Relaxed structures from a DFT study of one Kr atom in organosilicate glass (SiCOH) with two methyl groups to three Si (modelled as Si27C18O45H54)

They can include metastable forms, forms that only their symmetry keeps from distorting, and reference structures, such as a clean host or a free molecule. Many lattices were held, and may come from another functional. Learned potentials proposed many of the starting structures, and made any amorphous part.

A cell of the film with one added Kr (18 C, 54 H, 1 Kr, 45 O and 27 Si atoms), relaxed in r2SCAN+rVV10:
145
Lattice="12.0142 -0.9735 0.2358 -0.9962 12.2226 0.3549 0.2379 0.334 12.0871" pbc="T T T"
O 0.562 6.168 0.369
H 6.227 2.999 0.467
H 3.597 1.718 0.633
Si 2.041 5.551 0.576
H 7.92 2.711 0.897
O 4.137 8.815 0.948
H 10.054 9.686 1.429
Si 11.244 5.492 1.484
H 9.281 11.266 1.617
O 7.938 5.996 1.798
O 2.329 5.354 2.15
H -0.361 8.759 2.084
O 10.772 4.118 2.221
C 9.8 10.468 2.152
H 11.437 1.061 2.34
O 5.779 7.36 2.404
Si 4.645 8.511 2.44
H 9.71 1.375 2.498
C -0.512 7.767 2.518
H 10.729 10.893 2.543
Si 7.274 6.994 2.873
C 10.669 1.432 3.024
O 8.147 8.337 3.029
H 1.615 9.774 2.962
O 5.224 9.879 3.078
H 0.344 7.537 3.162
H 7.348 3.687 3.323
H 3.392 2.764 3.403
H 10.622 6.837 3.404
O 3.433 7.984 3.37
H 0.64 11.177 3.43
Si 11.023 3.166 3.524
Si 8.771 9.76 3.504
H 7.623 1.958 3.621
Si 2.075 4.842 3.671
C 1.468 10.532 3.735
O 0.55 4.305 3.79
H 2.375 11.146 3.769
H 5.783 0.301 3.935
H 10.621 0.763 3.889
O 7.542 10.745 3.945
H 4.341 4.127 4.02
H 1.12 2.017 4.056
C 7.368 2.912 4.096
C 3.374 3.613 4.092
O 7.229 6.188 4.266
Si 6.012 10.408 4.405
H 0.624 0.366 4.457
H 6.359 2.816 4.51
C 6.127 -0.358 4.738
O 10.05 3.627 4.74
O 2.224 6.106 4.695
H 2.269 0.9 4.823
C 1.225 1.22 4.789
O 9.687 9.496 4.822
Si 3.09 7.45 4.862
H 3.265 3.239 5.113
H 6.754 0.228 5.416
Si 8.594 3.328 5.408
O -0.303 9.019 5.44
Si 1.153 9.745 5.372
O 6.084 9.195 5.5
O 2.257 8.581 5.649
Si 7.92 6.204 5.732
O 9.325 6.995 5.66
O 4.44 7.161 5.717
H 4.251 11.527 5.654
Si 10.145 8.369 5.886
O 8.156 4.688 6.208
Si 0.598 1.698 6.447
H 7.973 11.184 6.441
O 8.659 2.128 6.492
Si 5.637 7.975 6.459
O 11.033 1.065 6.569
O 1.261 10.839 6.558
O 6.886 6.968 6.716
H 4.842 4.893 6.817
O 1.377 2.992 7.07
H 5.836 3.474 7.167
Si 9.564 1.014 7.264
H 1.214 6.125 7.279
O 9.897 8.938 7.371
O 0.779 0.43 7.459
C 5.007 4.086 7.536
C 7.858 11.551 7.465
H 4.108 3.461 7.553
H 2.876 5.701 7.695
H 6.802 11.492 7.742
O 5.184 8.498 7.918
C 1.842 5.66 8.047
Si 0.771 11.374 8.021
H 3.742 0.469 8.059
H 8.418 10.865 8.107
H 11.142 6.298 8.293
Si 1.25 3.953 8.387
O 9.68 1.401 8.841
O -0.065 10.201 8.777
Si 10.464 8.572 8.865
H 1.764 6.268 8.957
H 9.531 6.311 9.013
C 2.251 11.883 8.964
O 11.709 3.075 9.071
C 10.533 6.751 9.083
H 2.97 11.069 9.091
Kr 6.318 0.972 9.244
Si 5.445 4.694 9.227
O 5.341 6.31 9.377
Si 5.544 7.903 9.396
H 2.973 0.054 9.59
O 2.098 3.224 9.579
O 6.951 4.188 9.552
Si 10.443 2.428 9.848
O 7.066 8.293 9.765
O 9.482 9.326 9.915
H 10.961 6.452 10.045
O 9.435 3.638 10.228
O 4.48 4.059 10.374
O 4.547 8.614 10.451
H 1.476 9.106 10.624
H 7.522 11.446 10.591
Si 8.107 9.077 10.74
Si 7.99 4.095 10.789
Si 3.068 3.437 10.863
H 11.601 0.671 11.121
H 3.966 1.16 11.203
O 8.107 5.617 11.343
C 10.982 1.54 11.368
H 2.228 10.492 11.43
C 7.422 10.666 11.352
C 2.025 9.421 11.517
H 6.364 10.563 11.616
C 3.336 1.854 11.765
Si 3.592 8.498 11.756
H 10.115 1.191 11.939
H 7.33 1.95 11.861
O 2.359 4.477 11.895
H 2.384 1.356 11.982
H 11.563 2.211 12.011
O 3.359 6.915 12.05
O 8.475 8.12 12.009
C 7.431 2.996 12.163
H 7.962 10.997 12.244
Si 8.791 6.59 12.407
H 1.371 9.276 12.382
O 10.376 6.303 12.484

A cell of the film with one added Kr (18 C, 54 H, 1 Kr, 45 O and 27 Si atoms), relaxed in r2SCAN+rVV10:
145
Lattice="12.0142 -0.9735 0.2358 -0.9962 12.2226 0.3549 0.2379 0.334 12.0871" pbc="T T T"
H 1.296 9.084 0.423
O 0.597 6.456 0.53
Si 1.997 5.656 0.558
H 3.021 1.826 0.671
H 6.564 2.953 0.709
Kr 5.357 -0.039 0.892
H 8.315 2.952 0.981
O 4.307 8.79 0.956
Si 11.188 5.577 1.532
H 10.074 9.657 1.465
H 9.166 11.168 1.582
O 7.924 5.999 1.743
O 10.796 4.114 2.137
O 2.368 5.219 2.065
H 11.407 1.055 2.198
C 9.756 10.447 2.153
H -0.566 8.786 2.319
H 9.682 1.361 2.408
O 5.769 7.248 2.528
Si 4.687 8.444 2.477
H 10.646 10.966 2.52
C 10.656 1.415 2.907
C 11.272 6.79 2.902
Si 7.305 6.938 2.893
O 8.127 8.314 3.036
H 1.557 9.694 2.961
O 5.267 9.777 3.174
H 7.292 3.651 3.336
O 3.388 7.951 3.304
H 3.404 2.689 3.406
Si 11.027 3.138 3.427
H 0.061 7.495 3.361
H 0.609 11.115 3.438
H 10.344 6.778 3.48
Si 8.777 9.718 3.529
H 7.583 1.922 3.607
Si 2.083 4.771 3.602
O 0.552 4.246 3.704
C 1.441 10.466 3.726
H 2.355 11.07 3.723
H 10.632 0.734 3.764
H 5.77 0.193 3.997
H 1.056 1.932 3.984
H 4.343 4.067 3.996
O 7.565 10.696 4.033
C 7.348 2.872 4.101
C 3.376 3.555 4.073
O 7.386 6.102 4.262
H 0.604 0.289 4.464
Si 6.042 10.33 4.494
H 6.36 2.77 4.561
O 2.21 6.056 4.606
H 2.257 0.858 4.732
C 1.208 1.162 4.739
O 10.059 3.589 4.651
Si 3.079 7.395 4.799
O 9.73 9.426 4.812
H 3.256 3.21 5.103
C 5.133 11.778 5.165
Si 8.629 3.27 5.366
Si 1.173 9.696 5.38
H 6.747 0.167 5.473
O -0.278 8.97 5.499
O 4.445 7.099 5.627
O 2.273 8.52 5.622
O 6.134 9.116 5.586
H 4.261 11.433 5.734
Si 7.969 6.129 5.772
O 9.331 6.99 5.818
Si 10.177 8.359 5.94
O 8.235 4.61 6.224
Si 0.657 1.687 6.41
O 8.734 2.039 6.406
Si 5.623 7.856 6.457
O 11.06 0.871 6.629
O 1.321 10.794 6.558
H 7.85 11.099 6.558
O 6.843 6.817 6.708
O 1.328 3.096 6.892
H 4.829 4.878 6.951
H 1.195 6.239 7.076
Si 9.571 0.945 7.273
H 5.834 3.467 7.281
O 9.982 9.031 7.391
O 1.073 0.536 7.486
H 4.098 3.421 7.639
H 2.835 5.799 7.564
C 7.771 11.522 7.563
C 4.989 4.057 7.654
C 1.786 5.771 7.869
O 5.131 8.319 7.922
H 6.716 11.552 7.853
H 4.101 0.225 7.96
Si 0.938 11.394 8.029
Si 1.185 4.067 8.199
H 8.296 10.835 8.231
H 11.262 6.408 8.323
O 9.648 1.432 8.822
H 1.676 6.379 8.775
O 0.001 10.328 8.83
O 11.637 3.171 8.864
Si 10.542 8.674 8.891
C 2.511 11.743 8.91
H 9.667 6.386 9.075
C 10.656 6.856 9.118
H 3.109 10.837 9.057
O 2.014 3.357 9.411
Si 5.391 4.623 9.369
Si 5.574 7.838 9.418
O 5.404 6.243 9.528
Si 10.439 2.519 9.74
O 7.1 8.295 9.702
O 6.841 4.009 9.757
O 9.506 9.389 9.918
H 2.329 12.206 9.883
O 9.433 3.728 10.118
H 11.109 6.583 10.077
H 7.036 11.307 10.441
O 4.337 4.036 10.466
O 4.603 8.611 10.454
Si 8.106 9.111 10.695
H 1.551 9.265 10.749
Si 2.826 3.556 10.8
Si 8.039 4.116 10.835
H 11.684 0.817 10.986
H 3.307 1.179 11.288
C 11.069 1.682 11.255
O 8.117 5.684 11.264
C 7.368 10.686 11.279
H 2.407 10.604 11.531
C 2.155 9.543 11.617
O 2.092 4.706 11.688
C 2.789 2.003 11.782
Si 3.681 8.538 11.784
H 8.105 11.264 11.845
H 10.238 1.327 11.873
H 11.67 2.368 11.861
H 6.508 10.489 11.926
H 1.751 1.699 11.954
O 8.459 8.171 11.985
H 7.805 2.009 12.09
O 3.384 6.968 12.082
C 7.77 3.075 12.33
Si 8.782 6.638 12.363
O 10.369 6.358 12.47

A cell of the film with one added Kr (18 C, 54 H, 1 Kr, 45 O and 27 Si atoms), relaxed in r2SCAN+rVV10:
145
Lattice="12.0142 -0.9735 0.2358 -0.9962 12.2226 0.3549 0.2379 0.334 12.0871" pbc="T T T"
O 0.544 6.076 0.347
H 1.107 8.887 0.302
H 3.519 1.642 0.58
H 7.685 2.127 0.556
Si 2.037 5.506 0.594
O 4.137 8.835 0.946
H 10.004 9.784 1.449
Kr 5.266 4.189 1.498
Si 11.224 5.433 1.452
H 9.191 11.345 1.629
O 8.016 6.039 1.885
H -0.437 8.762 1.917
O 2.261 5.282 2.174
C 9.739 10.568 2.167
O 10.777 4.106 2.28
H 11.337 1.072 2.431
O 5.817 7.408 2.388
C -0.539 7.788 2.405
Si 4.653 8.529 2.435
H 10.663 11.018 2.54
H 9.619 1.405 2.635
Si 7.3 7.05 2.905
H 1.585 9.808 2.942
H 0.349 7.617 3.023
C 10.591 1.452 3.136
O 8.146 8.41 3.056
O 5.203 9.905 3.082
H 10.62 6.865 3.323
O 3.441 7.971 3.347
H 7.404 3.661 3.439
H 0.651 11.235 3.42
Si 8.743 9.842 3.533
H 3.396 2.759 3.565
Si 10.996 3.183 3.605
Si 2.038 4.829 3.718
C 1.468 10.572 3.716
H 2.391 11.161 3.737
H 7.639 1.944 3.816
H 5.75 0.357 3.926
O 0.523 4.279 3.87
H 10.561 0.784 4.003
O 7.498 10.799 3.994
H 1.044 1.984 4.075
C 7.394 2.921 4.245
C 3.312 3.615 4.24
H 4.283 4.12 4.27
O 7.22 6.262 4.308
Si 5.96 10.449 4.419
H 0.569 0.339 4.527
H 6.376 2.866 4.644
C 6.049 -0.323 4.73
O 2.182 6.138 4.685
H 2.228 0.885 4.812
C 1.182 1.199 4.817
O 10.056 3.703 4.822
Si 3.074 7.464 4.843
O 9.681 9.588 4.837
H 3.091 3.253 5.247
O -0.313 9.064 5.395
Si 1.149 9.779 5.351
H 6.644 0.243 5.452
Si 8.621 3.4 5.532
O 6.016 9.247 5.524
O 2.253 8.614 5.616
H 4.145 11.556 5.594
O 9.299 7.096 5.702
O 4.418 7.169 5.706
Si 7.908 6.285 5.775
Si 10.15 8.455 5.891
O 8.162 4.782 6.277
Si 0.631 1.711 6.493
Si 5.583 8.011 6.468
O 1.253 10.848 6.559
H 7.76 11.32 6.581
O 11.046 0.996 6.687
O 8.746 2.248 6.66
H 5.059 4.836 6.714
O 6.854 7.039 6.745
O 1.381 3.063 7.023
H 5.754 3.287 7.207
H 1.269 6.207 7.25
Si 9.588 1.066 7.403
O 9.961 9.047 7.375
O 0.953 0.507 7.546
H 4.032 3.603 7.458
C 5.026 4.059 7.482
H 2.937 5.758 7.615
C 7.737 11.671 7.617
O 5.099 8.513 7.925
H 3.985 0.282 8.034
C 1.913 5.726 7.994
H 6.695 11.712 7.951
Si 0.86 11.385 8.051
H 8.264 10.922 8.215
Si 1.298 4.029 8.339
H 11.192 6.357 8.258
O -0.04 10.269 8.826
H 1.869 6.326 8.912
Si 10.497 8.63 8.868
C 2.422 11.747 8.944
O 9.763 1.44 8.978
O 11.762 3.177 9.031
H 9.573 6.359 8.954
C 10.573 6.803 9.044
H 3.051 10.857 9.046
Si 5.47 4.686 9.161
O 5.288 6.292 9.329
O 7.009 4.256 9.439
Si 5.5 7.885 9.378
O 2.137 3.287 9.527
O 7.036 8.255 9.708
Si 10.535 2.557 9.883
O 9.46 9.313 9.916
H 2.216 12.151 9.938
H 10.985 6.491 10.009
O 9.511 3.782 10.175
O 4.551 4 10.319
O 4.529 8.57 10.471
H 1.467 9.066 10.632
H 7.113 11.217 10.597
Si 7.992 3.985 10.698
Si 8.087 8.985 10.718
Si 3.115 3.431 10.813
H 4.032 1.162 11.124
H 7.768 1.586 11.107
H 11.78 0.931 11.231
C 11.124 1.782 11.446
C 7.39 10.535 11.409
C 2.003 9.385 11.53
H 2.184 10.461 11.453
C 7.464 2.49 11.648
O 7.959 5.35 11.58
C 3.341 1.813 11.666
H 2.388 1.286 11.782
H 6.379 2.454 11.773
Si 3.579 8.483 11.781
O 2.441 4.46 11.878
O 8.455 7.936 11.907
H 10.281 1.42 12.043
H 6.497 10.342 12.013
H 8.128 11.049 12.031
H 11.683 2.505 12.051
O 3.346 6.913 12.13
O 10.338 6.136 12.428
Si 8.754 6.446 12.433

A cell of the film with one added Kr (18 C, 54 H, 1 Kr, 45 O and 27 Si atoms), relaxed in r2SCAN+rVV10:
145
Lattice="12.0142 -0.9735 0.2358 -0.9962 12.2226 0.3549 0.2379 0.334 12.0871" pbc="T T T"
H 6.181 2.929 0.417
O 0.559 6.157 0.363
Si 2.041 5.553 0.592
H 3.571 1.703 0.663
H 7.868 2.704 0.903
O 4.117 8.824 0.966
Si 11.245 5.477 1.485
H 10.08 9.68 1.467
H 9.276 11.248 1.62
O 7.943 5.995 1.82
H -0.348 8.747 2.069
O 10.783 4.104 2.228
O 2.311 5.377 2.172
C 9.801 10.469 2.175
H 11.479 1.064 2.352
O 5.779 7.365 2.396
H 9.745 1.347 2.502
C -0.511 7.76 2.511
Si 4.643 8.514 2.452
H 10.717 10.916 2.572
Si 7.268 6.998 2.882
C 10.7 1.42 3.034
O 8.14 8.342 3.042
H 1.612 9.769 2.972
O 5.229 9.879 3.089
H 0.339 7.529 3.163
H 7.333 3.69 3.324
H 3.394 2.784 3.403
H 10.619 6.844 3.389
O 3.441 7.985 3.393
H 0.621 11.163 3.431
Si 11.028 3.158 3.536
Si 8.769 9.76 3.522
H 7.615 1.96 3.608
Si 2.069 4.855 3.691
C 1.455 10.529 3.742
O 0.548 4.309 3.819
H 2.355 11.153 3.777
H 5.79 0.303 3.949
H 10.661 0.749 3.897
H 4.341 4.149 4.019
O 7.542 10.747 3.967
H 1.142 2.027 4.079
C 7.357 2.909 4.09
C 3.377 3.63 4.096
O 7.207 6.198 4.278
Si 6.011 10.407 4.421
H 0.648 0.373 4.473
H 6.349 2.807 4.505
O 10.04 3.619 4.738
O 2.219 6.114 4.719
C 1.242 1.229 4.812
O 9.683 9.489 4.839
H 2.287 0.912 4.856
Si 3.089 7.456 4.885
H 3.279 3.251 5.117
C 5.124 11.86 5.107
H 6.737 0.218 5.444
Si 8.582 3.322 5.403
O -0.307 9.007 5.448
Si 1.142 9.744 5.382
O 6.08 9.191 5.513
Si 7.908 6.2 5.739
O 9.317 6.985 5.665
O 4.434 7.162 5.745
O 2.257 8.592 5.665
H 4.234 11.52 5.652
Si 10.14 8.356 5.897
O 8.143 4.681 6.205
H 8.006 11.177 6.44
Si 0.599 1.705 6.465
O 8.648 2.119 6.486
Si 5.635 7.975 6.479
O 11.038 1.086 6.574
O 1.24 10.842 6.565
O 6.883 6.965 6.732
H 4.798 4.906 6.833
O 1.383 2.99 7.099
H 5.833 3.511 7.157
Si 9.565 1.017 7.262
H 1.217 6.115 7.287
O 9.893 8.92 7.384
O 0.761 0.429 7.472
C 4.992 4.097 7.542
C 7.882 11.546 7.463
H 4.11 3.449 7.564
H 6.826 11.472 7.736
H 2.871 5.717 7.755
O 5.188 8.505 7.937
Si 0.757 11.375 8.031
H 3.732 0.465 8.051
C 1.828 5.664 8.076
H 8.45 10.869 8.109
H 11.13 6.288 8.311
Si 1.246 3.953 8.414
O 9.667 1.409 8.838
O -0.072 10.199 8.789
Si 10.46 8.565 8.88
H 1.716 6.277 8.979
H 9.528 6.306 9.05
C 2.24 11.888 8.966
O 11.703 3.07 9.091
C 10.53 6.745 9.107
H 2.956 11.072 9.101
Kr 6.318 0.983 9.187
Si 5.436 4.698 9.234
O 5.326 6.313 9.39
Si 5.538 7.906 9.415
O 6.945 4.196 9.55
H 2.966 0.072 9.589
O 2.089 3.228 9.611
O 7.06 8.285 9.79
Si 10.428 2.426 9.856
O 9.475 9.324 9.924
H 10.969 6.45 10.065
O 9.425 3.641 10.236
O 4.478 4.056 10.384
O 4.542 8.619 10.468
H 1.476 9.102 10.62
H 7.39 11.4 10.587
Si 7.975 4.088 10.793
Si 8.107 9.069 10.759
Si 3.072 3.433 10.887
H 11.568 0.657 11.129
H 3.995 1.165 11.226
C 10.948 1.526 11.375
O 8.084 5.602 11.37
H 2.212 10.49 11.437
C 7.431 10.653 11.386
C 2.014 9.417 11.519
C 3.34 1.844 11.779
H 7.36 1.917 11.836
Si 3.583 8.502 11.77
H 6.425 10.522 11.797
H 10.073 1.175 11.933
O 2.379 4.468 11.934
H 2.39 1.331 11.963
H 11.522 2.191 12.031
O 8.487 8.106 12.02
C 7.41 2.966 12.146
O 3.357 6.918 12.067
H 8.074 11.048 12.177
Si 8.787 6.575 12.423
H 1.351 9.267 12.377
O 10.369 6.275 12.487

A cell of the film with one added Kr (18 C, 54 H, 1 Kr, 45 O and 27 Si atoms), relaxed in r2SCAN+rVV10:
145
Lattice="12.0142 -0.9735 0.2358 -0.9962 12.2226 0.3549 0.2379 0.334 12.0871" pbc="T T T"
O 0.54 6.161 0.325
H 6.202 2.942 0.403
Si 2.02 5.547 0.54
H 3.59 1.724 0.606
H 7.895 2.754 0.883
O 4.108 8.817 0.907
Si 11.225 5.489 1.442
H 10.133 9.67 1.465
H 9.258 11.204 1.531
O 7.923 5.997 1.764
H -0.351 8.754 2.031
O 2.3 5.356 2.116
C 9.798 10.471 2.133
O 10.754 4.118 2.184
H 11.408 1.064 2.31
O 5.767 7.371 2.355
Si 4.627 8.516 2.397
H 9.681 1.372 2.481
C -0.525 7.768 2.471
H 10.679 10.972 2.541
Si 7.258 7.001 2.832
H 1.6 9.773 2.924
C 10.644 1.436 2.999
O 8.135 8.342 2.989
O 5.205 9.887 3.031
H 0.318 7.529 3.127
H 7.313 3.704 3.288
H 10.601 6.861 3.345
O 3.421 7.986 3.334
H 3.362 2.768 3.37
H 0.61 11.17 3.378
Si 10.998 3.171 3.491
Si 8.754 9.764 3.473
H 7.601 1.975 3.568
Si 2.049 4.848 3.638
C 1.443 10.535 3.691
H 2.344 11.157 3.726
O 0.524 4.31 3.762
H 5.771 0.314 3.886
H 10.606 0.77 3.867
O 7.521 10.748 3.906
H 1.095 2.017 4.018
H 4.316 4.13 3.98
C 7.341 2.922 4.053
C 3.348 3.618 4.058
O 7.205 6.2 4.227
H 0.6 0.366 4.425
Si 5.989 10.414 4.361
H 6.334 2.815 4.47
C 6.106 -0.349 4.69
O 10.023 3.64 4.702
O 2.2 6.114 4.659
H 2.246 0.902 4.785
C 1.202 1.222 4.753
Si 3.07 7.456 4.825
O 9.66 9.5 4.797
H 3.243 3.246 5.08
Si 1.13 9.75 5.332
H 6.731 0.233 5.373
Si 8.565 3.336 5.367
O -0.324 9.022 5.402
O 6.052 9.202 5.457
O 9.305 6.995 5.625
O 2.238 8.591 5.607
H 4.224 11.539 5.599
Si 7.896 6.211 5.693
O 4.416 7.163 5.685
Si 10.124 8.369 5.855
O 8.125 4.694 6.169
Si 0.577 1.702 6.412
O 8.634 2.133 6.448
Si 5.613 7.982 6.421
H 7.962 11.195 6.394
O 11.016 1.083 6.534
O 1.237 10.845 6.517
O 6.866 6.98 6.676
H 4.871 4.883 6.771
O 1.366 2.987 7.039
Si 9.542 1.024 7.222
H 5.805 3.432 7.153
H 1.198 6.121 7.258
O 9.878 8.933 7.341
O 0.748 0.429 7.42
C 7.846 11.559 7.42
H 4.072 3.489 7.514
C 4.994 4.08 7.503
H 2.862 5.695 7.663
H 6.791 11.493 7.698
O 5.164 8.503 7.882
H 3.718 0.479 8.007
C 1.83 5.654 8.021
Si 0.748 11.379 7.982
H 8.411 10.874 8.059
H 11.117 6.3 8.26
Si 1.238 3.946 8.359
O -0.08 10.204 8.741
O 9.65 1.413 8.799
Si 10.448 8.575 8.835
H 1.758 6.26 8.932
C 2.231 11.894 8.916
O 11.696 3.065 9.042
H 9.515 6.315 8.999
H 2.951 11.079 9.041
C 10.518 6.754 9.058
Si 5.434 4.692 9.191
Kr 6.301 0.943 9.251
O 5.341 6.309 9.334
Si 5.53 7.905 9.357
H 2.959 0.068 9.544
O 6.936 4.174 9.52
O 2.085 3.215 9.551
O 7.048 8.307 9.727
Si 10.422 2.427 9.812
O 9.467 9.333 9.884
H 10.957 6.456 10.015
O 9.426 3.646 10.195
O 4.462 4.067 10.339
O 4.527 8.605 10.412
H 1.464 9.091 10.564
H 7.567 11.475 10.62
Si 8.091 9.082 10.708
Si 3.057 3.435 10.833
Si 7.977 4.091 10.755
H 11.564 0.652 11.073
H 3.966 1.16 11.179
C 10.946 1.521 11.327
O 8.079 5.615 11.309
C 7.409 10.666 11.34
H 2.201 10.482 11.373
C 2.001 9.41 11.462
H 6.336 10.579 11.542
C 3.332 1.854 11.737
Si 3.569 8.493 11.716
H 7.399 1.932 11.844
H 10.073 1.167 11.886
O 2.344 4.47 11.867
H 2.381 1.355 11.955
H 11.525 2.181 11.983
O 3.338 6.911 12.016
O 8.457 8.116 11.971
C 7.433 2.987 12.131
H 1.337 9.265 12.32
H 7.903 10.945 12.276
O 10.355 6.297 12.443
Si 8.771 6.587 12.37

A cell of the film with one added Kr (18 C, 54 H, 1 Kr, 45 O and 27 Si atoms), relaxed in r2SCAN+rVV10:
145
Lattice="12.0142 -0.9735 0.2358 -0.9962 12.2226 0.3549 0.2379 0.334 12.0871" pbc="T T T"
O 0.563 6.083 0.338
H 6.128 2.814 0.368
H 1.201 8.871 0.484
Si 2.062 5.534 0.618
H 7.82 2.6 0.852
O 4.233 8.718 1.005
Kr 4.975 -0.014 1.156
Si 11.235 5.41 1.443
H 10.004 9.685 1.425
H 9.16 11.228 1.61
O 8.009 6.008 1.844
H -0.481 8.726 1.98
C 9.745 10.473 2.14
O 10.805 4.053 2.232
O 2.322 5.478 2.205
H 11.455 1.02 2.422
C -0.549 7.735 2.438
O 5.806 7.251 2.527
Si 4.709 8.437 2.511
H 10.669 10.948 2.48
H 9.731 1.318 2.64
Si 7.332 6.954 2.952
H 0.351 7.572 3.042
H 1.585 9.785 2.994
C 10.708 1.397 3.128
O 8.145 8.336 3.098
O 5.337 9.792 3.127
H 3.427 2.825 3.352
H 10.617 6.768 3.367
O 3.46 7.993 3.43
H 7.359 3.586 3.49
Si 8.8 9.754 3.544
H 0.57 11.152 3.489
Si 11.069 3.147 3.561
Si 2.105 4.881 3.699
H 7.688 1.873 3.819
O 0.6 4.294 3.807
C 1.425 10.534 3.775
H 2.31 11.177 3.803
H 5.814 0.241 4.019
H 10.7 0.744 4.006
H 4.394 4.178 3.964
C 3.43 3.661 4.058
O 7.591 10.735 4.056
H 1.115 2.056 4.218
C 7.435 2.833 4.281
O 7.351 6.134 4.336
Si 6.063 10.347 4.478
H 0.702 0.388 4.646
H 6.448 2.728 4.745
O 2.229 6.126 4.748
O 10.122 3.656 4.777
O 9.784 9.479 4.808
H 2.346 0.982 4.912
C 1.29 1.263 4.943
Si 3.109 7.461 4.92
H 3.355 3.269 5.075
C 5.118 11.766 5.16
Si 1.159 9.74 5.415
Si 8.712 3.314 5.522
O -0.269 8.963 5.497
H 6.69 0.097 5.551
O 6.15 9.134 5.569
H 4.209 11.39 5.647
O 2.304 8.619 5.699
Si 7.979 6.182 5.829
O 9.337 7.046 5.809
O 4.451 7.143 5.773
Si 10.197 8.403 5.94
O 8.264 4.677 6.314
Si 5.659 7.927 6.523
Si 0.758 1.746 6.635
O 8.898 2.135 6.605
O 1.217 10.851 6.586
H 7.82 11.222 6.629
H 5.655 4.449 6.838
O 6.881 6.891 6.786
O 11.153 0.81 6.909
H 0.854 6.385 6.893
O 1.346 3.206 7.075
H 3.935 4.567 7.229
O 9.992 9.088 7.385
Si 9.635 0.967 7.465
H 4.808 3.061 7.539
H 2.51 6.172 7.481
C 4.89 4.154 7.561
O 1.308 0.632 7.701
C 1.456 6.044 7.739
C 7.746 11.596 7.654
H 6.689 11.679 7.927
O 5.204 8.473 7.972
Si 0.98 11.369 8.115
Si 1.064 4.323 8.237
H 11.047 6.406 8.317
H 8.211 10.845 8.298
H 3.279 12.094 8.352
H 1.248 6.693 8.598
O 11.518 3.258 8.897
Si 10.489 8.724 8.906
O -0.05 10.362 8.882
H 3.099 10.425 8.909
C 2.631 11.415 8.919
O 9.655 1.406 9.034
H 9.486 6.508 9.126
C 10.511 6.902 9.133
Si 5.372 4.689 9.255
O 1.955 3.953 9.535
O 6.883 4.174 9.539
O 5.285 6.301 9.457
Si 5.54 7.888 9.459
O 7.068 8.251 9.836
Si 10.419 2.578 9.874
O 9.437 9.445 9.917
H 2.597 11.77 9.949
H 10.975 6.593 10.075
O 9.374 3.749 10.252
H 2.091 1.284 10.405
O 4.434 3.99 10.389
O 4.544 8.633 10.492
H 6.881 11.18 10.632
Si 2.917 3.557 10.763
Si 7.901 4.111 10.796
Si 8.11 9.075 10.782
H 1.479 9.195 10.803
H 3.757 1.268 10.995
C 2.785 1.751 11.111
H 11.783 0.986 11.167
C 11.149 1.848 11.4
O 7.955 5.616 11.415
C 7.355 10.615 11.441
H 7.352 1.89 11.69
C 2.061 9.432 11.698
H 2.256 10.508 11.706
Si 3.624 8.478 11.818
H 8.121 11.26 11.883
H 11.744 2.584 11.951
O 3.354 6.888 12.034
O 8.582 8.095 12.001
H 10.347 1.504 12.064
H 2.428 1.553 12.126
C 7.368 2.911 12.087
O 2.469 4.39 12.091
H 6.594 10.399 12.197
O 10.349 6.138 12.427
Si 8.786 6.548 12.416
